Relaxed structures from a DFT study of an N dangling bond (backed by two Si) near the interface of nitrided SiO2 on Si0.75Ge0.25(110) strained to Si

They can include metastable forms and reference structures, such as a clean host or a free molecule. Learned potentials proposed many of the starting structures, and made any amorphous part.

A reaction's end (Ge24H4N8O68Si131, charge +1, net moment 1 μB), relaxed in r2SCAN:
235
Lattice="10.8886 0 0 0 11.5491 0 -0.7137 -0.4219 31.6983" pbc="T T T"
O 5.111 3.288 0.103
N 2.359 2.946 0.204
Si 1.297 7.871 0.48
Si 2.527 5.872 0.638
Si 1.108 4.094 0.718
Si 7.759 5.489 0.781
Si 7.759 1.777 0.872
Si 6.599 7.519 0.876
Si 2.823 9.531 0.865
Si 6.555 11.344 0.912
Si 7.926 9.443 0.996
Si 1.231 11.226 0.962
Si 6.358 3.607 1.124
Si 2.341 1.658 1.348
H 1.34 2.125 2.366
Ge 10.736 7.565 2.549
Si 9.365 1.778 2.657
Si 10.732 3.72 2.697
Si 9.278 5.594 2.655
Si 3.754 5.731 2.737
Ge 5.291 7.529 2.87
Si 3.946 9.493 2.893
Si 9.312 9.477 2.878
Si 5.332 11.342 2.915
Si 10.704 11.356 2.856
Si 3.986 1.675 2.982
Ge 5.122 3.772 3.07
Si 8.004 1.796 4.648
Si 1.165 3.736 4.679
Si 8.04 5.639 4.707
Si 2.491 5.666 4.712
Si 1.104 7.546 4.674
Ge 2.518 1.756 4.847
Si 6.632 7.51 4.833
Ge 2.504 9.469 4.786
Si 1.101 11.402 4.819
Si 6.668 11.421 4.814
Si 6.663 3.739 4.864
Ge 8.007 9.448 4.86
Si 3.895 5.638 6.647
Ge 9.306 1.775 6.673
Ge -0.146 3.728 6.685
Si 9.353 5.67 6.665
Si 5.262 7.546 6.739
Si 10.712 7.568 6.68
Si 3.918 9.482 6.738
Ge 3.925 1.792 6.822
Si 5.301 3.74 6.768
Si 9.352 9.469 6.815
Si 5.307 11.386 6.751
Si 10.686 11.378 6.751
Ge 2.55 5.637 8.636
Ge 7.987 5.644 8.637
Si 1.167 7.59 8.633
Si 7.966 1.778 8.671
Si 1.175 3.695 8.684
Si 6.614 3.703 8.693
Si 6.59 7.589 8.693
Si 2.572 9.463 8.676
Si 7.987 9.479 8.73
Ge 1.173 11.411 8.704
Si 6.629 11.403 8.701
Si 2.547 1.801 8.767
Si 9.323 1.781 10.608
Si -0.164 3.667 10.617
Si 3.901 5.679 10.601
Ge 9.385 5.653 10.637
Si -0.144 7.612 10.612
Si 5.263 7.573 10.638
Si 3.865 9.46 10.645
Si -0.197 -0.14 10.668
Si 3.853 1.796 10.708
Ge 5.257 3.717 10.652
Si 9.339 9.497 10.663
Ge 5.251 11.4 10.681
Si 7.967 1.779 12.543
Ge 2.51 5.656 12.535
Si 1.184 -0.136 12.582
Si 1.158 3.683 12.564
Si 6.614 3.686 12.602
Ge 7.964 5.649 12.629
Si 1.14 7.622 12.591
Si 6.57 7.59 12.593
Si 2.55 9.498 12.598
Ge 7.987 9.495 12.65
Si 6.6 -0.104 12.671
Si 2.543 1.77 12.664
Ge 9.296 1.797 14.517
Si -0.217 3.734 14.466
Si 5.25 3.657 14.502
Ge 3.94 5.65 14.508
Si -0.198 7.585 14.544
Si 5.28 7.631 14.548
Si 3.914 9.549 14.535
Ge -0.156 -0.162 14.559
Si 3.875 1.759 14.634
Si 9.351 5.665 14.575
Si 9.327 9.487 14.643
Si 5.306 -0.127 14.663
Si 1.116 3.724 16.364
Si 6.55 3.692 16.42
Si 2.511 5.591 16.392
Ge 1.282 7.619 16.427
Si 2.444 1.811 16.54
Ge 7.926 5.639 16.514
Si 6.67 7.662 16.451
Si 2.595 9.59 16.472
Si 1.116 -0.13 16.576
Ge 7.946 1.778 16.551
Si 6.589 -0.199 16.701
Si 8.086 9.513 16.656
Si 3.926 5.648 18.211
Si 5.235 3.728 18.331
Si -0.148 3.776 18.316
Si 9.443 5.708 18.335
Si 5.222 7.577 18.253
Si -0.003 7.514 18.397
Si 3.758 1.801 18.486
Si 9.354 1.873 18.467
Si 3.792 9.394 18.489
Si -0.233 -0.071 18.559
Si 5.084 -0.103 18.604
Si 9.481 9.391 18.633
O 0.971 3.973 19.524
O 6.353 4.038 19.537
H 8.487 1.932 19.678
O 3.192 5.841 19.669
O 5.932 7.499 19.73
O 2.737 8.913 19.676
O 0.749 0.22 19.843
O 9.051 5.952 19.94
N 0.649 7.109 20.005
O 8.625 9.056 20.006
O 5.628 0.398 20.131
N 3.173 1.436 20.141
Si 1.849 8.083 20.784
Si 1.677 1.047 20.873
Si 10.276 6.354 20.976
Si 4.626 1.304 21.095
Si 6.019 4.065 21.137
Si 1.051 3.914 21.154
O 4.982 2.86 21.338
Si 3.443 5.685 21.269
Si 5.907 7.158 21.311
O 0.893 2.337 21.503
Si 8.538 8.484 21.535
N 5.189 5.562 21.556
O 1.112 9.25 21.645
O 2.515 4.418 21.678
N -0.229 4.885 21.807
O 7.421 7.341 21.766
O 7.356 3.604 21.941
N 2.817 7.164 21.931
O 9.833 7.588 21.942
O 2.051 0.106 22.117
O 5.131 8.3 22.166
O 8.277 9.787 22.431
O 8.22 0.937 22.547
O 4.667 0.704 22.587
Si 1.72 10.233 22.773
Si 7.817 2.46 23.027
Si 3.788 8.104 23.053
O 3.063 9.52 23.34
Si 10.018 4.525 23.385
Si 8.027 11.065 23.37
O 9.203 3.113 23.591
O 8.984 5.671 23.867
O 0.666 10.501 23.931
Si 5.516 0.82 23.968
O 6.494 2.162 23.98
O 6.527 11.094 23.996
O 0.509 4.527 24.251
O 4.195 7.476 24.497
O 9.052 10.926 24.599
O 6.735 6.832 24.761
Si -0.342 10.702 25.149
O 4.439 0.783 25.189
Si 8.172 6.188 25.178
Si 5.324 6.944 25.545
Si 0.939 5.274 25.611
O 0.796 6.907 25.561
O 9.049 7.37 25.848
O 0.027 0.488 25.991
O 4.887 5.465 26.019
O 2.393 4.732 26.066
H 7.93 5.079 26.107
O -0.214 9.38 26.081
Si -0.367 7.79 26.334
O 4.866 10.161 26.522
Si 4.095 0.012 26.579
O -0.233 4.848 26.641
Si 3.79 4.715 26.908
O 5.513 7.782 26.934
O 2.548 -0.346 26.959
O 4.395 3.263 27.291
Si -0.467 0.91 27.473
O 8.925 0.279 27.609
Si 5.572 9.239 27.632
O -0.438 2.495 27.714
O 7.094 9.772 27.801
O 4.662 0.824 27.856
O -0.259 7.491 27.926
Si -0.236 4.062 28.03
O 3.55 5.428 28.34
Si 1.844 10.861 28.399
Si 8.136 10.76 28.531
O 0.554 0.262 28.557
Si 4.561 2.265 28.563
O 1.413 9.317 28.593
O 1.16 4.371 28.786
O 9.43 4.656 28.909
Si 0.678 7.982 29.142
O 4.791 9.303 29.083
O 9.264 9.816 29.207
Si 2.303 5.379 29.361
O 5.904 2.354 29.472
O 3.274 2.519 29.539
O 1.809 6.895 29.469
O 7.327 0.078 29.634
O 2.899 11.12 29.608
O 8.425 2.501 29.878
Si 7.143 1.581 30.212
Si 8.913 3.986 30.277
Si 3.964 10.083 30.261
N -0.149 8.091 30.664
Si 9.62 9.393 30.716
N 2.713 4.843 30.93
Si 3.012 3.139 31.027
O 7.802 4.898 31.011
O 3.133 9.085 31.247
O 4.928 10.955 31.229
O 10.164 3.804 31.259
H 4.954 7.187 31.416
O 8.254 8.948 31.428
O -0.595 10.692 31.439

A reaction's end (Ge24H4N8O68Si131, charge +1, net moment 1 μB), relaxed in r2SCAN:
235
Lattice="10.8886 0 0 0 11.5491 0 -0.7137 -0.4219 31.6983" pbc="T T T"
N 3.781 2.285 0.196
Si 1.348 7.77 0.48
Si 2.272 1.941 0.698
Si 2.53 5.643 0.656
Si 2.809 9.545 0.841
Si 7.736 1.799 0.852
Si 7.971 5.582 0.913
Si 6.666 7.531 0.919
Si 1.235 11.348 0.866
Si 6.54 11.368 0.886
Si 1.014 3.906 0.99
Si 7.955 9.477 1.01
Si 6.541 3.764 1.075
H 2.54 1.642 2.333
Ge 10.819 7.634 2.594
Si 9.3 1.798 2.687
Si 3.751 5.749 2.731
Si 9.362 5.716 2.793
Si 5.227 11.399 2.849
Si 10.752 11.465 2.827
Si 10.616 3.744 2.905
Ge 5.1 3.795 2.921
Ge 5.284 7.555 2.862
Si 3.915 9.505 2.882
Si 9.376 9.55 2.865
Si 3.9 1.763 3.127
Si 7.946 1.821 4.659
Si 2.493 5.689 4.719
Si 7.997 5.691 4.74
Si 1.129 7.588 4.713
Si 1.15 3.766 4.782
Si 6.614 3.77 4.789
Si 6.613 7.573 4.831
Ge 2.512 9.511 4.806
Ge 7.987 9.522 4.815
Si 1.096 11.434 4.829
Si 6.583 11.473 4.777
Ge 2.484 1.797 5.002
Ge 9.272 1.802 6.673
Si 5.298 3.782 6.742
Ge 10.697 3.765 6.746
Si 3.889 5.675 6.651
Si 9.316 5.708 6.691
Si 5.249 7.592 6.744
Si 10.681 7.607 6.68
Si 10.66 11.41 6.747
Si 3.902 9.521 6.761
Si 9.313 9.512 6.797
Si 5.29 11.415 6.763
Ge 3.939 1.833 6.911
Ge 2.53 5.672 8.634
Si 1.138 7.622 8.634
Ge 1.15 -0.107 8.702
Si 7.95 1.806 8.678
Si 1.154 3.729 8.716
Si 6.605 3.735 8.677
Ge 7.967 5.681 8.663
Si 6.571 7.623 8.7
Si 2.545 9.493 8.685
Si 7.972 9.508 8.73
Si 6.618 11.43 8.706
Si 2.521 1.833 8.813
Si 9.309 1.805 10.613
Si -0.182 3.693 10.642
Ge 5.239 3.741 10.638
Si 3.883 5.704 10.598
Si -0.16 7.635 10.619
Si 5.242 7.599 10.64
Si 3.844 9.485 10.648
Si -0.214 -0.116 10.669
Ge 5.233 -0.127 10.681
Si 3.84 1.819 10.733
Ge 9.369 5.679 10.653
Si 9.325 9.52 10.661
Si 7.951 1.796 12.543
Ge 2.497 5.673 12.535
Si 1.169 -0.118 12.581
Si 1.147 3.701 12.576
Si 6.598 3.704 12.591
Ge 7.946 5.667 12.637
Si 1.128 7.639 12.592
Si 6.554 7.608 12.59
Si 2.534 9.517 12.602
Ge 7.973 9.511 12.647
Si 6.587 -0.088 12.666
Si 2.529 1.787 12.68
Ge 9.284 1.808 14.514
Si -0.232 3.745 14.47
Si 5.238 3.666 14.495
Ge 3.93 5.66 14.504
Si -0.208 7.594 14.543
Si 5.267 7.642 14.543
Si 3.902 9.56 14.532
Ge -0.17 -0.153 14.556
Si 3.865 1.768 14.639
Si 9.338 5.676 14.577
Si 9.316 9.495 14.636
Si 5.296 -0.118 14.656
Si 1.105 3.727 16.36
Si 6.539 3.695 16.412
Si 2.501 5.591 16.387
Ge 1.274 7.621 16.422
Si 6.664 7.666 16.438
Si 2.427 1.811 16.534
Ge 7.937 1.783 16.548
Ge 7.915 5.641 16.514
Si 2.587 9.592 16.467
Si 1.103 -0.131 16.571
Si 8.081 9.513 16.649
Si 6.586 -0.197 16.684
Si 3.92 5.641 18.201
Si 5.222 7.566 18.237
Si 5.225 3.718 18.322
Si -0.154 3.771 18.312
Si 9.435 5.701 18.33
Si -0.007 7.504 18.392
Si 3.743 1.792 18.47
Si 9.346 1.87 18.465
Si 3.793 9.385 18.478
Si -0.246 -0.078 18.553
Si 5.08 -0.106 18.575
Si 9.476 9.381 18.625
O 0.969 3.971 19.515
O 6.342 4.017 19.529
H 8.482 1.932 19.678
O 3.192 5.835 19.661
O 5.95 7.468 19.703
O 2.737 8.897 19.657
O 0.739 0.21 19.834
O 9.051 5.936 19.937
N 0.647 7.092 19.995
O 8.62 9.032 19.992
O 5.637 0.41 20.088
N 3.166 1.412 20.122
Si 1.851 8.068 20.768
Si 1.67 1.037 20.862
Si 10.277 6.336 20.972
Si 4.625 1.29 21.065
Si 1.051 3.906 21.146
Si 6.008 4.043 21.131
O 4.96 2.847 21.329
Si 3.443 5.677 21.261
Si 5.913 7.138 21.287
O 0.891 2.33 21.486
N 5.189 5.547 21.544
Si 8.539 8.46 21.523
O 1.112 9.242 21.615
O 2.514 4.41 21.668
N -0.23 4.868 21.804
O 7.424 7.314 21.753
O 7.341 3.565 21.929
N 2.82 7.157 21.919
O 9.837 7.572 21.935
O 2.03 0.104 22.115
O 5.134 8.297 22.116
O 8.28 9.764 22.412
O 4.677 0.653 22.536
O 8.23 0.903 22.555
Si 1.715 10.218 22.75
Si 7.804 2.425 23.021
Si 3.802 8.111 23.022
O 3.074 9.526 23.298
Si 10.014 4.492 23.379
Si 8.033 11.028 23.369
O 9.184 3.089 23.582
Si 5.504 0.764 23.93
O 8.992 5.648 23.859
O 0.657 10.44 23.911
O 6.472 2.114 23.958
O 6.527 11.05 23.977
O 0.501 4.462 24.246
O 4.223 7.513 24.467
O 9.05 10.857 24.601
O 6.749 6.818 24.732
O 4.394 0.688 25.115
Si -0.338 10.63 25.14
Si 8.17 6.155 25.168
Si 5.335 6.944 25.512
Si 0.939 5.186 25.618
O 0.799 6.821 25.567
O 9.056 7.314 25.865
O 0.043 0.418 25.972
O 2.398 4.637 26.047
O 4.847 5.482 25.951
H 7.906 5.036 26.079
O -0.19 9.308 26.072
Si -0.351 7.718 26.34
Si 4.093 -0.082 26.515
O 4.893 10.083 26.473
O -0.234 4.755 26.647
Si 3.822 4.654 26.853
O 5.553 7.73 26.924
O 2.561 11.079 26.926
O 4.577 3.236 27.087
Si -0.454 0.815 27.459
O 8.949 0.166 27.59
Si 5.579 9.187 27.618
O 4.696 0.766 27.742
O -0.477 2.397 27.711
O 7.085 9.738 27.833
O -0.233 7.414 27.927
Si -0.223 3.955 28.032
O 3.56 5.291 28.322
Si 4.781 2.245 28.359
Si 1.869 10.755 28.376
O 0.574 0.155 28.53
Si 8.185 10.664 28.549
O 1.466 9.204 28.625
O 1.206 4.19 28.732
O 9.515 4.588 28.982
O 4.769 9.233 29.048
O 6.176 2.239 29.186
Si 0.711 7.863 29.153
O 9.301 9.672 29.177
O 3.6 2.642 29.376
Si 2.312 5.201 29.355
O 1.79 6.72 29.481
O 2.928 11.074 29.563
O 7.502 -0.005 29.723
O 8.567 2.456 30.02
Si 7.257 1.532 30.181
Si 3.986 10.047 30.233
Si 9.036 3.955 30.383
N -0.126 7.996 30.677
Si 9.634 9.294 30.705
Si 3.546 3.114 30.935
N 2.661 4.637 30.934
O 7.977 4.921 31.131
O 5.021 10.88 31.15
O 3.152 9.082 31.256
O 5.051 3.584 31.357
O -0.596 3.759 31.355
H 5.073 7.137 31.416
O 8.252 8.896 31.421
O -0.618 10.619 31.409

A reaction's end (Ge24H4N8O68Si131, charge +1, net moment 1 μB), relaxed in r2SCAN:
235
Lattice="10.8886 0 0 0 11.5491 0 -0.7137 -0.4219 31.6983" pbc="T T T"
Si 1.351 7.774 0.5
Si 2.525 5.641 0.667
Si 7.767 1.773 0.859
Si 7.958 5.513 0.914
Si 6.683 7.491 0.893
Si 2.814 9.543 0.871
Si 6.548 11.347 0.915
Si 7.957 9.452 1.008
Si 1.236 11.348 0.977
Si 2.335 1.885 1.068
Si 6.515 3.695 1.138
Si 1.068 3.86 1.088
Ge 10.795 7.607 2.599
Si 9.313 1.782 2.709
Si 3.781 5.723 2.732
Si 9.316 5.698 2.817
Si 3.781 1.747 2.928
Si 10.594 3.755 2.94
Ge 5.307 7.535 2.854
Si 3.956 9.502 2.887
Si 9.342 9.512 2.886
Si 5.225 11.428 2.869
Si 10.715 11.415 2.88
Ge 5.1 3.74 2.992
Si 7.95 1.805 4.676
Si 2.498 5.674 4.712
Si 1.129 7.571 4.71
Si 1.14 3.761 4.793
Si 6.621 3.753 4.826
Si 7.984 5.679 4.773
Si 6.602 7.556 4.846
Ge 2.519 9.492 4.794
Ge 7.971 9.501 4.837
Si 1.09 11.41 4.846
Si 6.585 11.461 4.782
Ge 2.466 1.782 4.883
Ge 9.28 1.789 6.684
Si 3.882 5.66 6.653
Si 9.32 5.697 6.707
Si 10.686 7.594 6.684
Ge 3.907 1.816 6.829
Si 5.283 3.761 6.752
Ge 10.7 3.754 6.762
Si 5.236 7.578 6.751
Si 3.895 9.51 6.76
Si 9.313 9.496 6.805
Si 5.28 11.406 6.755
Si 10.661 11.392 6.765
Ge 2.526 5.659 8.637
Si 1.138 7.612 8.639
Si 7.947 1.795 8.681
Si 1.155 3.716 8.726
Si 6.596 3.72 8.683
Ge 7.959 5.668 8.668
Si 6.566 7.613 8.702
Si 2.543 9.484 8.686
Si 7.965 9.498 8.731
Ge 1.149 11.432 8.714
Si 6.609 11.423 8.701
Si 2.525 1.82 8.772
Si 9.304 1.797 10.617
Si -0.186 3.684 10.646
Ge 5.236 3.732 10.642
Si 3.881 5.696 10.6
Si -0.166 7.628 10.619
Si 5.239 7.591 10.642
Si 3.842 9.477 10.649
Si -0.218 -0.123 10.675
Ge 5.23 -0.135 10.678
Si 3.836 1.811 10.709
Ge 9.364 5.67 10.656
Si 9.319 9.514 10.662
Si 7.947 1.791 12.545
Ge 2.493 5.668 12.535
Si 1.167 -0.122 12.583
Si 1.143 3.695 12.578
Si 6.595 3.698 12.594
Ge 7.943 5.662 12.64
Si 1.123 7.634 12.591
Si 6.552 7.603 12.589
Si 2.531 9.511 12.6
Ge 7.969 9.507 12.647
Si 6.583 -0.092 12.664
Si 2.527 1.782 12.663
Ge 9.282 1.805 14.516
Si -0.235 3.743 14.472
Si 5.234 3.665 14.494
Ge 3.926 5.658 14.504
Si -0.212 7.592 14.543
Si 5.263 7.64 14.539
Si 3.899 9.558 14.53
Ge -0.172 -0.154 14.557
Si 3.862 1.766 14.628
Si 9.336 5.673 14.579
Si 9.314 9.495 14.635
Si 5.292 -0.119 14.653
Si 1.102 3.728 16.361
Si 6.536 3.696 16.41
Si 2.498 5.593 16.386
Ge 1.272 7.622 16.42
Si 6.663 7.667 16.431
Si 2.425 1.813 16.526
Ge 7.934 1.786 16.548
Ge 7.912 5.642 16.515
Si 2.587 9.592 16.467
Si 1.103 -0.131 16.57
Si 8.079 9.515 16.647
Si 6.584 -0.195 16.681
Si 3.919 5.647 18.199
Si 5.224 7.569 18.231
Si 5.221 3.724 18.319
Si -0.156 3.777 18.313
Si 9.432 5.706 18.333
Si -0.009 7.509 18.39
Si -0.246 -0.072 18.55
Si 3.743 1.796 18.462
Si 9.344 1.874 18.465
Si 3.797 9.389 18.475
Si 5.079 -0.101 18.57
Si 9.476 9.386 18.622
O 0.967 3.985 19.517
O 6.34 4.022 19.525
H 8.481 1.931 19.677
O 3.196 5.847 19.66
O 5.968 7.462 19.689
O 2.739 8.905 19.655
O 0.738 0.222 19.831
O 9.054 5.939 19.943
N 0.649 7.098 19.993
O 8.623 9.04 19.991
O 5.638 0.42 20.082
N 3.166 1.424 20.117
Si 1.851 8.077 20.764
Si 1.668 1.051 20.857
Si 10.282 6.344 20.973
Si 4.626 1.3 21.057
Si 1.055 3.919 21.146
Si 6.01 4.052 21.127
O 4.963 2.856 21.331
Si 3.447 5.689 21.26
Si 5.921 7.147 21.274
O 0.892 2.343 21.485
N 5.194 5.558 21.542
Si 8.546 8.47 21.521
O 1.111 9.253 21.607
O 2.519 4.423 21.668
N -0.221 4.882 21.813
O 7.427 7.328 21.754
O 7.347 3.577 21.923
N 2.823 7.17 21.918
O 9.841 7.58 21.935
O 2.022 0.122 22.114
O 5.137 8.314 22.087
O 8.299 9.774 22.413
O 4.68 0.659 22.528
O 8.245 0.916 22.551
Si 1.715 10.232 22.74
Si 7.813 2.437 23.013
Si 3.81 8.137 23.003
O 3.082 9.551 23.277
Si 10.019 4.507 23.384
Si 8.047 11.04 23.364
O 9.188 3.104 23.583
Si 5.516 0.772 23.914
O 6.48 2.123 23.948
O 8.996 5.664 23.86
O 0.661 10.439 23.909
O 6.538 11.058 23.965
O 0.496 4.477 24.268
O 4.242 7.568 24.457
O 9.057 10.874 24.604
O 6.763 6.858 24.724
O 4.413 0.69 25.105
Si -0.331 10.637 25.138
Si 8.174 6.177 25.165
Si 5.347 6.984 25.496
Si 0.942 5.199 25.637
O 0.808 6.835 25.592
O 4.842 5.522 25.911
O 9.063 7.326 25.871
O 0.06 0.422 25.972
O 2.406 4.65 26.055
H 7.895 5.059 26.074
O -0.184 9.322 26.079
Si -0.348 7.734 26.353
Si 4.137 -0.066 26.512
O 4.95 10.108 26.499
O -0.228 4.775 26.68
Si 3.845 4.689 26.835
O 5.562 7.74 26.926
O 2.606 11.086 26.923
O 4.649 3.291 27.047
Si -0.429 0.818 27.46
O 8.971 0.178 27.605
Si 5.621 9.188 27.633
O 4.745 0.808 27.72
O -0.438 2.399 27.706
O 7.141 9.701 27.844
O -0.244 7.446 27.945
Si -0.176 3.949 28.05
Si 4.849 2.295 28.309
O 3.596 5.329 28.31
Si 1.896 10.751 28.357
O 0.612 0.158 28.522
O 1.5 9.204 28.614
Si 8.207 10.67 28.56
O 1.278 4.182 28.695
O 9.618 4.557 29.076
O 4.814 9.234 29.07
O 6.203 2.291 29.199
Si 0.715 7.885 29.163
O 9.345 9.728 29.217
O 3.635 2.694 29.283
Si 2.336 5.228 29.333
O 1.791 6.731 29.471
O 2.964 11.068 29.552
O 7.45 -0.01 29.696
O 8.611 2.394 29.98
Si 7.27 1.528 30.178
Si 4.006 10.024 30.25
Si 9.139 3.846 30.442
H 2.696 0.976 30.726
N -0.097 8.031 30.694
Si 9.676 9.343 30.745
Si 3.43 3.096 30.833
N 2.655 4.648 30.92
O 8.084 4.805 31.208
O 4.981 10.906 31.19
O 3.136 9.078 31.255
N 2.615 1.732 31.401
O -0.504 3.515 31.393
H 5.064 7.105 31.408
O 8.289 8.931 31.443
O 4.877 3.334 31.492
O -0.572 10.662 31.456

A reaction's end (Ge24H4N8O68Si131, charge +1, net moment 1 μB), relaxed in r2SCAN:
235
Lattice="10.8886 0 0 0 11.5491 0 -0.7137 -0.4219 31.6983" pbc="T T T"
N 3.949 2.362 0.143
Si 1.341 7.761 0.473
H 1.679 1.011 0.56
Si 2.553 5.675 0.633
Si 7.73 1.794 0.824
Si 2.838 9.503 0.843
Si 6.69 7.465 0.926
Si 6.548 11.351 0.885
Si 8.042 5.537 0.969
Si 7.935 9.434 0.995
Si 1.131 11.154 0.97
Si 6.55 3.766 1.067
Si 1.087 3.92 1.059
Si 2.699 2.237 1.156
Ge -0.059 7.628 2.608
Si 9.293 1.817 2.672
Si 3.77 5.702 2.731
Ge 5.127 3.733 2.944
Si 10.628 3.756 2.926
Si 9.374 5.72 2.862
Ge 5.3 7.508 2.866
Si 3.958 9.482 2.88
Si 9.356 9.525 2.858
Si 5.253 11.393 2.861
Si 10.698 11.461 2.901
Si 3.843 1.705 3.076
Si 7.956 1.819 4.662
Si 2.503 5.672 4.716
Si 1.148 7.579 4.72
Si 1.151 3.757 4.801
Si 6.631 3.772 4.802
Si 8.007 5.689 4.79
Si 6.613 7.559 4.847
Ge 2.531 9.499 4.796
Ge 7.991 9.501 4.823
Si 6.605 11.458 4.777
Si 1.097 11.413 4.858
Ge 2.47 1.782 4.963
Ge 9.281 1.793 6.677
Si 5.299 3.769 6.742
Si 3.892 5.664 6.653
Si 9.33 5.705 6.725
Si 10.698 7.599 6.691
Ge 10.702 3.758 6.764
Si 5.247 7.584 6.753
Si 3.911 9.519 6.761
Si 9.319 9.495 6.804
Si 5.299 11.411 6.757
Si 10.66 11.395 6.769
Ge 3.93 1.821 6.878
Ge 2.535 5.663 8.637
Si 1.15 7.618 8.643
Ge 1.155 -0.112 8.715
Si 7.953 1.801 8.679
Si 1.162 3.72 8.728
Si 6.604 3.727 8.679
Ge 7.965 5.675 8.679
Si 6.57 7.617 8.708
Si 2.552 9.492 8.686
Si 7.971 9.501 8.732
Si 6.619 11.427 8.706
Si 2.532 1.826 8.8
Si 9.309 1.803 10.616
Si -0.18 3.689 10.647
Ge 5.242 3.737 10.641
Si 3.885 5.7 10.602
Si -0.159 7.633 10.622
Si 5.242 7.596 10.646
Si -0.214 -0.118 10.676
Ge 5.236 -0.13 10.681
Si 3.842 1.816 10.729
Ge 9.37 5.676 10.664
Si 3.848 9.484 10.651
Si 9.326 9.518 10.663
Si 7.951 1.796 12.545
Ge 2.496 5.672 12.536
Si 1.169 -0.118 12.586
Si 1.146 3.7 12.582
Si 6.598 3.703 12.595
Ge 7.946 5.667 12.645
Si 1.127 7.639 12.595
Si 6.554 7.607 12.593
Si 2.533 9.517 12.602
Ge 7.973 9.51 12.648
Si 6.587 -0.088 12.668
Si 2.529 1.786 12.675
Ge 9.282 1.81 14.517
Si -0.235 3.747 14.473
Si 5.235 3.668 14.495
Ge 3.927 5.662 14.506
Si -0.21 7.596 14.545
Si 5.264 7.644 14.543
Si 3.9 9.562 14.532
Ge -0.172 -0.151 14.558
Si 3.863 1.77 14.637
Si 9.336 5.678 14.584
Si 9.314 9.498 14.638
Si 5.293 -0.116 14.655
Si 1.1 3.731 16.363
Si 6.535 3.699 16.412
Si 2.497 5.596 16.387
Ge 1.271 7.625 16.424
Si 6.661 7.671 16.437
Si 2.423 1.816 16.529
Ge 7.933 1.788 16.549
Ge 7.911 5.645 16.518
Si 2.584 9.596 16.466
Si 1.1 -0.127 16.571
Si 8.078 9.518 16.649
Si 6.582 -0.193 16.683
Si 3.915 5.648 18.2
Si 5.218 7.572 18.235
Si 5.219 3.725 18.32
Si -0.159 3.778 18.314
Si 9.428 5.706 18.335
Si -0.014 7.508 18.392
Si 3.739 1.8 18.463
Si 9.341 1.876 18.465
Si 3.791 9.392 18.476
Si -0.25 -0.072 18.551
Si 5.075 -0.098 18.57
Si 9.472 9.387 18.625
O 0.963 3.984 19.518
O 6.335 4.025 19.528
H 8.476 1.933 19.677
O 3.188 5.843 19.659
O 5.954 7.47 19.697
O 2.73 8.905 19.653
O 0.733 0.221 19.832
O 9.047 5.939 19.943
N 0.641 7.098 19.995
O 8.618 9.041 19.994
O 5.634 0.422 20.082
N 3.161 1.422 20.115
Si 1.843 8.079 20.764
Si 1.665 1.049 20.857
Si 10.273 6.343 20.976
Si 4.62 1.3 21.058
Si 1.047 3.917 21.149
Si 6 4.053 21.13
O 4.951 2.857 21.328
Si 3.438 5.689 21.26
Si 5.91 7.148 21.281
O 0.887 2.341 21.485
N 5.183 5.559 21.543
Si 8.536 8.47 21.523
O 1.103 9.255 21.606
O 2.51 4.423 21.67
N -0.231 4.878 21.812
O 7.419 7.327 21.753
O 7.332 3.575 21.93
N 2.813 7.17 21.914
O 9.833 7.581 21.937
O 2.023 0.119 22.111
O 5.127 8.313 22.099
O 8.282 9.773 22.415
O 4.673 0.657 22.526
O 8.22 0.912 22.55
Si 1.705 10.233 22.741
Si 7.793 2.433 23.02
Si 3.795 8.132 23.008
O 3.067 9.545 23.285
Si 10.003 4.499 23.383
Si 8.027 11.038 23.367
O 9.173 3.096 23.584
O 8.978 5.658 23.848
Si 5.495 0.767 23.922
O 0.645 10.453 23.9
O 6.461 2.119 23.955
O 6.52 11.055 23.972
O 0.476 4.469 24.27
O 4.217 7.546 24.457
O 9.043 10.878 24.602
O 6.747 6.856 24.702
O 4.378 0.684 25.099
Si 8.159 6.183 25.149
Si -0.343 10.648 25.134
Si 5.335 6.969 25.487
Si 0.932 5.203 25.63
O 0.788 6.837 25.568
O 9.047 7.343 25.838
O 4.859 5.497 25.899
O 0.044 0.434 25.967
O 2.405 4.668 26.031
H 7.889 5.075 26.072
O -0.193 9.328 26.068
Si -0.364 7.739 26.329
Si 4.081 -0.08 26.502
O 4.907 10.101 26.473
O -0.219 4.777 26.691
Si 3.84 4.68 26.818
O 5.55 7.737 26.909
O 2.555 11.058 26.914
O 4.597 3.26 27.035
Si -0.446 0.82 27.459
O 8.958 0.168 27.595
Si 5.588 9.19 27.61
O 4.66 0.791 27.722
O -0.456 2.401 27.713
O 7.102 9.723 27.819
O -0.269 7.438 27.918
Si -0.154 3.945 28.058
Si 4.796 2.274 28.311
O 3.607 5.339 28.285
Si 1.87 10.749 28.37
O 0.577 0.151 28.527
Si 8.188 10.661 28.542
O 1.458 9.203 28.628
O 1.309 4.155 28.686
O 4.782 9.232 29.041
O 6.183 2.233 29.146
O 9.67 4.57 29.107
Si 0.695 7.861 29.136
O 9.303 9.678 29.187
O 3.646 2.733 29.333
Si 2.357 5.22 29.316
O 1.777 6.716 29.427
O 2.936 11.07 29.551
O 7.48 -0.018 29.706
O 8.56 2.439 29.955
Si 7.252 1.527 30.151
Si 3.99 10.043 30.223
Si 9.169 3.84 30.454
N -0.137 7.965 30.667
Si 9.582 9.221 30.701
Si 3.636 3.209 30.884
N 2.701 4.695 30.911
O 3.142 9.071 31.235
O 5.014 10.864 31.157
O 5.133 3.707 31.323
O 8.207 4.841 31.283
O -0.473 3.379 31.366
H 5.09 7.059 31.426
O 8.188 8.795 31.373
O 10.171 10.508 31.515
